Relaxed structures: C2/c LaNbO4(010) on F-43m SiGe(110)

3 cells of LaNbO4(010) on 4 of SiGe(110), with [102] along [1-10]; the film is strained by +3.6% and −3.3% in the plane and +0.6% along its normal. The learned potential PET-MAD placed the film on the substrate, for up to three pairs of terminations. DFT then relaxed up to 6 Å on each side of the interface, with the rest of the substrate held and the rest of the film rigid, and the same atoms of each slab alone.

The strained slab of C2/c LaNbO4(010) alone (24 La, 24 Nb and 96 O atoms), relaxed in r2SCAN+rVV10:
144
Lattice="-7.8213 0 0 -3.9106 -11.061 0 0 0 35.84" pbc="T T F"
O -9.804 -8.988 6.96
O -5.981 -8.196 6.959
O -5.893 -5.301 6.959
O -2.07 -4.509 6.959
O -1.983 -1.613 6.959
O -5.981 -0.822 6.959
La -5.934 -10.435 7.837
La -9.845 -6.748 7.837
La -5.934 -3.062 7.837
Nb -9.846 -10.436 8.056
Nb -5.935 -6.749 8.056
Nb -2.025 -3.062 8.056
O -8.086 -10.536 8.875
O -3.784 -10.335 8.878
O -4.175 -6.849 8.875
O -7.694 -6.647 8.878
O -8.086 -3.162 8.875
O -3.783 -2.96 8.877
O -6.173 -8.77 9.683
O -9.605 -8.411 9.683
O -2.263 -5.083 9.683
O -5.695 -4.724 9.683
O -6.173 -1.396 9.683
O -1.784 -1.037 9.683
Nb -7.889 -8.588 10.512
Nb -3.978 -4.901 10.512
Nb -7.889 -1.214 10.512
La -3.978 -8.589 10.746
La -7.888 -4.902 10.746
La -3.978 -1.215 10.746
O -11.472 -10.849 11.646
O -8.212 -10.016 11.645
O -7.561 -7.162 11.646
O -4.301 -6.329 11.645
O -3.651 -3.474 11.646
O -8.212 -2.642 11.645
O -5.579 -8.995 12.661
O -10.187 -8.179 12.657
O -9.49 -5.308 12.661
O -6.276 -4.492 12.657
O -5.579 -1.621 12.661
O -2.365 -0.805 12.657
La -9.846 -10.431 13.566
La -5.936 -6.745 13.566
La -2.025 -3.058 13.566
Nb -5.933 -10.431 13.775
Nb -9.844 -6.744 13.775
Nb -5.933 -3.057 13.775
O -7.604 -10.209 14.648
O -3.693 -6.522 14.648
O -7.604 -2.835 14.648
O -4.264 -10.648 14.654
O -8.174 -6.961 14.654
O -4.264 -3.274 14.654
O -10.129 -8.806 15.424
O -5.648 -8.365 15.426
O -6.218 -5.119 15.424
O -1.738 -4.678 15.426
O -2.308 -1.432 15.424
O -5.648 -0.991 15.426
Nb -3.978 -8.591 16.3
Nb -7.889 -4.904 16.3
Nb -3.978 -1.217 16.3
La -7.888 -8.588 16.511
La -3.978 -4.901 16.511
La -7.888 -1.214 16.511
O -7.538 -10.841 17.415
O -4.323 -10.025 17.421
O -3.627 -7.154 17.415
O -8.233 -6.338 17.421
O -7.538 -3.467 17.415
O -4.323 -2.651 17.421
O -9.49 -8.995 18.427
O -6.276 -8.179 18.423
O -5.579 -5.308 18.427
O -2.365 -4.492 18.423
O -1.669 -1.621 18.427
O -6.276 -0.805 18.423
La -5.935 -10.431 19.331
La -9.846 -6.745 19.331
La -5.936 -3.058 19.331
Nb -9.844 -10.431 19.541
Nb -5.933 -6.744 19.541
Nb -2.023 -3.057 19.541
O -8.174 -10.648 20.42
O -3.693 -10.209 20.413
O -4.264 -6.961 20.42
O -7.604 -6.522 20.413
O -8.174 -3.274 20.42
O -3.693 -2.835 20.413
O -6.218 -8.806 21.189
O -9.559 -8.365 21.192
O -2.308 -5.119 21.189
O -5.648 -4.678 21.192
O -6.218 -1.432 21.189
O -1.738 -0.991 21.192
Nb -7.889 -8.591 22.066
Nb -3.978 -4.904 22.066
Nb -7.889 -1.217 22.066
La -3.978 -8.588 22.276
La -7.888 -4.901 22.276
La -3.978 -1.214 22.276
O -11.448 -10.841 23.181
O -8.233 -10.025 23.187
O -7.538 -7.154 23.181
O -4.323 -6.338 23.187
O -3.627 -3.467 23.181
O -8.233 -2.651 23.187
O -5.588 -9.005 24.197
O -10.185 -8.174 24.196
O -9.499 -5.318 24.197
O -6.274 -4.487 24.196
O -5.588 -1.631 24.197
O -2.364 -0.8 24.196
La -9.848 -10.433 25.092
La -5.937 -6.746 25.092
La -2.026 -3.059 25.092
Nb -5.937 -10.431 25.323
Nb -9.847 -6.744 25.323
Nb -5.937 -3.057 25.323
O -4.227 -10.641 26.148
O -7.649 -10.235 26.147
O -8.137 -6.954 26.148
O -3.738 -6.548 26.147
O -4.227 -3.267 26.148
O -7.649 -2.861 26.147
O -10.057 -8.715 26.96
O -5.727 -8.477 26.953
O -6.146 -5.028 26.96
O -1.816 -4.79 26.953
O -2.236 -1.341 26.96
O -5.727 -1.103 26.953
Nb -3.983 -8.597 27.781
Nb -7.894 -4.91 27.781
Nb -3.983 -1.222 27.781
La -7.894 -8.594 27.989
La -3.983 -4.907 27.989
La -7.894 -1.22 27.989
O -7.833 -10.828 28.872
O -4.048 -10.053 28.872
O -3.923 -7.14 28.872
O -7.959 -6.366 28.872
O -7.833 -3.454 28.872
O -4.048 -2.679 28.872
